Relaxed surfaces of VLi3Zn4S8 (P-4)

Miller indices refer to the conventional cell with roughly a = 5.5 Å, c = 10.8 Å. A slab's termination, or an adsorbate's site, needn't be the most stable one. Unless it was free, the lattice is the bulk crystal's, which may come from another functional.

A (001) slab (3 Li, 8 S, 1 V and 4 Zn atoms), relaxed in r2SCAN with the first 6 atoms held:
16
Lattice="5.4754 0 0 0 5.4754 0 0 0 24.9616" pbc="T T F"
S 1.391 1.368 11.052
S 4.085 4.107 11.052
Zn 0 2.738 12.167
Li 2.738 0 12.401
S 4.312 1.328 13.8
S 1.163 4.147 13.8
Zn 2.738 0 8.135
S 4.236 1.487 8.341
S 1.24 3.989 8.341
Zn 0 0 9.718
Zn 2.738 2.738 9.691
V 0 0 15.102
Li 2.738 2.738 15.077
Li 0 2.738 15.332
S 1.311 1.103 16.319
S 4.165 4.372 16.319

A (102) slab (9 Li, 24 S, 3 V and 12 Zn atoms), relaxed in r2SCAN with the first 24 atoms held:
48
Lattice="5.4754 0 0 0 15.2657 0 0 0 26.0188" pbc="T T F"
Zn 2.738 5.408 10.94
S 1.163 11.25 11.004
Zn 2.738 1.741 11.095
S 1.368 3.633 11.109
Li 2.738 9.374 11.095
Li 2.738 13.177 11.081
S 1.391 15.099 11.096
S 1.328 7.379 11.301
S 4.147 5.711 12.922
S 4.107 1.7 12.986
Li 0 3.607 13.016
V 0 7.41 13.002
S 4.312 9.228 12.968
S 4.085 13.136 13.002
Zn 0 15.043 13.002
Zn 0 11.377 13.157
Zn 2.738 1.48 14.755
S 1.163 7.323 14.818
Li 2.738 5.446 14.91
Li 2.738 9.25 14.896
S 1.391 11.171 14.911
Zn 2.738 13.079 14.91
S 1.368 14.971 14.924
S 1.328 3.452 15.116
S 0.965 11.256 7.429
Li 2.631 11.446 8.953
S 3.964 1.762 9.075
S 4.005 5.555 9.097
S 4.063 9.597 9.116
S 4.216 13.172 9.143
V 5.363 11.309 9.18
Li 5.28 7.455 9.34
Zn 5.08 3.666 9.648
Zn 5.179 0.039 9.689
S 4.012 1.788 16.77
V 5.406 3.427 16.806
S 4.232 5.311 16.785
Zn 0.01 11.063 16.783
S 4.23 13.089 16.8
Li 5.447 15.2 16.783
S 4.101 9.189 16.851
Zn 5.426 7.282 17.083
Zn 2.744 12.161 18.003
Zn 2.342 9.051 18.287
Li 2.467 5.169 18.414
S 1.004 3.241 18.562
S 1.352 7.175 18.824
S 1.201 10.991 18.862

A (103) slab (12 Li, 32 S, 4 V and 16 Zn atoms), relaxed in r2SCAN with the first 25 atoms held:
64
Lattice="5.4754 0 0 0 19.5688 0 0 0 27.3031" pbc="T T F"
Li 2.738 11.812 11.547
Li 0 2.048 11.579
S 4.147 4.129 11.897
S 1.391 13.693 11.937
V 0 5.781 12.307
Zn 2.738 15.565 12.307
S 4.312 7.571 12.627
S 1.368 17.418 12.69
Zn 2.738 19.191 12.87
Zn 0 9.641 13.232
S 4.085 11.397 13.423
S 1.328 1.486 13.608
Li 2.738 3.483 13.795
Zn 0 13.267 13.795
S 1.163 5.341 14.071
S 4.107 15.156 14.154
Li 2.738 7.216 14.523
Li 0 17.021 14.555
S 1.391 9.097 14.912
S 4.147 19.102 14.873
V 0 1.185 15.283
Zn 2.738 10.969 15.283
S 4.312 2.975 15.603
S 1.368 12.822 15.666
Zn 2.738 14.595 15.846
S 3.94 1.078 7.334
S 1.259 10.69 7.898
Zn 5.402 19.265 7.996
S 3.972 4.799 8.091
Zn 5.05 2.891 8.324
Li 5.266 6.68 8.67
S 4.159 8.735 8.887
S 1.439 18.125 8.965
Li 2.229 15.876 9.1
Zn 2.714 0.564 9.313
V 5.404 10.403 9.393
S 4.065 12.208 9.536
S 1.364 2.422 9.682
Zn 2.696 4.341 9.879
S 4.141 15.914 10.385
S 1.305 6.126 10.612
Zn 5.129 13.848 10.563
Li 2.725 8.295 10.714
Zn 5.438 17.789 10.906
S 4.109 0.148 11.119
S 1.159 9.988 11.231
Zn 0.012 4.94 16.246
S 4.105 6.787 16.434
S 1.298 16.447 16.59
Zn 0.027 8.646 16.722
Li 2.723 18.419 16.762
S 1.088 0.724 17.008
S 4.233 10.608 17.146
Li 2.592 2.623 17.295
Li 5.474 12.651 17.545
Zn 2.356 6.4 17.832
S 3.976 14.408 17.873
S 1.357 4.449 17.965
Zn 2.743 9.483 18.154
V 5.326 16.105 18.256
S 4.216 17.872 18.597
Li 2.599 16.147 18.693
S 1.202 8.166 18.772
S 0.801 15.602 20.024

A (111) slab (9 Li, 24 S, 3 V and 12 Zn atoms), relaxed in r2SCAN with the first 18 atoms held:
48
Lattice="7.7433 0 0 3.8717 11.3187 0 0 0 25.1471" pbc="T T F"
S 3.755 9.234 10.591
S 7.86 9.115 10.918
Li 5.807 10.489 11.233
Zn 9.679 10.709 11.313
S 5.982 6.219 11.614
S 9.505 6.139 11.834
Li 3.872 7.346 12.149
V 7.743 7.346 12.149
S 3.888 2.939 12.589
S 7.727 2.929 12.617
Zn 1.936 3.982 12.985
Li 5.807 4.203 13.065
S 5.793 11.1 13.498
S 9.694 11.089 13.529
Zn 3.872 1.024 13.968
Zn 7.743 1.024 13.968
S 7.627 7.91 14.229
S 3.988 7.791 14.556
S 3.885 10.331 7.165
Li 9.163 10.294 7.93
S 5.377 7.288 8.047
S 9.612 7.754 8.038
V 3.771 8.605 8.458
S 3.744 4.056 8.822
S 7.774 4.511 8.838
Zn 7.747 0.292 9.058
Zn 5.643 5.051 9.105
Li 7.52 7.136 9.205
Li 2.113 5.589 9.277
S 5.553 0.802 9.568
S 1.841 1.175 9.901
Zn 3.908 2.41 10.314
Zn 8.176 2.927 10.372
Zn 5.776 9.321 14.936
Li 9.695 9.122 14.972
S 2.032 4.844 15.236
S 5.76 4.792 15.475
Li 7.776 6.071 15.748
V 3.866 5.965 15.766
Zn 5.771 2.625 16.181
S 3.816 1.595 16.274
S 7.75 1.618 16.279
Li 1.933 2.906 16.584
Zn 3.796 10.753 17.035
Zn 7.81 10.776 17.047
S 5.819 9.687 17.197
S 9.661 9.607 17.33
S 3.726 6.469 17.709

A (110) slab (18 Li, 48 S, 6 V and 24 Zn atoms), relaxed in r2SCAN:
96
Lattice="7.7433 0 0 0 21.2718 0 0 0 26.2047" pbc="T T F"
Li 5.824 5.079 6.93
S 7.675 6.549 7.242
S 3.992 6.587 7.199
S 0.1 0.95 7.271
Li 1.935 7.738 7.414
S 0.135 11.836 7.721
Zn 5.855 7.708 7.804
Zn 0.132 2.671 8.758
S 6.012 19.89 9.012
Zn 3.765 5.409 9.145
S 1.982 14.511 9.055
V 0.003 21.083 9.066
S 1.873 4.033 9.243
S 5.908 3.951 9.151
S 5.804 9.512 9.164
S 5.797 14.511 9.177
S 1.782 19.855 9.194
Li 3.889 21.024 9.235
Zn 0.086 5.562 9.34
S 1.853 9.355 9.272
V 0.015 10.606 9.302
Li 3.769 10.828 9.268
Zn 0.079 15.49 9.695
Zn 3.83 15.535 9.738
S 7.672 1.228 10.811
Zn 1.923 18.358 11.033
S 3.868 6.619 11.107
Zn 1.963 7.882 11.132
S 7.669 11.833 11.131
Li 1.901 13.308 11.12
Li 5.833 18.571 11.064
S 3.975 1.204 11.191
Li 1.982 2.674 11.178
Zn 5.765 2.775 11.151
Li 5.729 8.105 11.191
Zn 5.904 13.419 11.168
S 7.732 17.22 11.195
S 3.891 17.259 11.21
S 7.708 6.799 11.267
S 3.977 11.893 11.468
S 2.117 20.029 12.873
Zn 3.857 5.283 13.037
Zn 7.74 5.312 13.044
V 3.871 21.263 13.003
Li 7.737 21.269 12.997
S 1.906 3.976 13.098
S 5.82 3.967 13.056
S 2.127 9.37 13.072
S 1.923 14.602 13.148
S 5.838 14.612 13.106
S 5.616 20.006 13.133
Li 0.006 10.633 13.208
V 3.872 10.627 13.202
Zn 0.003 15.948 13.161
Zn 3.886 15.919 13.168
S 5.626 9.393 13.332
S 3.766 1.257 14.737
S 0.036 17.435 14.938
Zn 1.839 2.783 15.037
S 0.011 6.584 15.009
S 3.853 6.623 14.995
S 3.768 11.84 15.013
Li 5.761 13.31 15.026
Li 2.014 18.74 15.014
S 0.074 1.197 15.073
Li 5.842 2.672 15.085
Li 1.91 7.935 15.141
Zn 1.978 13.411 15.054
S 3.875 17.255 15.098
Zn 5.781 18.518 15.072
Zn 5.821 7.722 15.171
S 0.072 11.864 15.393
Zn 3.913 4.899 16.466
Zn 7.664 4.854 16.509
Li 3.975 0.192 16.936
Zn 7.657 16.198 16.864
S 5.89 19.991 16.933
V 7.728 21.242 16.903
S 1.946 3.875 17.027
S 5.961 9.22 17.011
Li 3.854 10.388 16.97
S 5.87 14.669 16.962
S 1.939 20.147 17.04
S 5.762 3.875 17.15
V 7.74 10.447 17.139
S 1.836 14.587 17.054
Zn 3.978 16.045 17.059
S 1.731 9.254 17.193
Zn 7.612 13.306 17.447
Zn 1.889 18.344 18.401
S 7.608 1.2 18.483
Li 5.808 18.374 18.791
S 7.643 11.586 18.933
S 0.068 17.185 18.963
S 3.751 17.223 19.006
Li 1.919 15.715 19.275
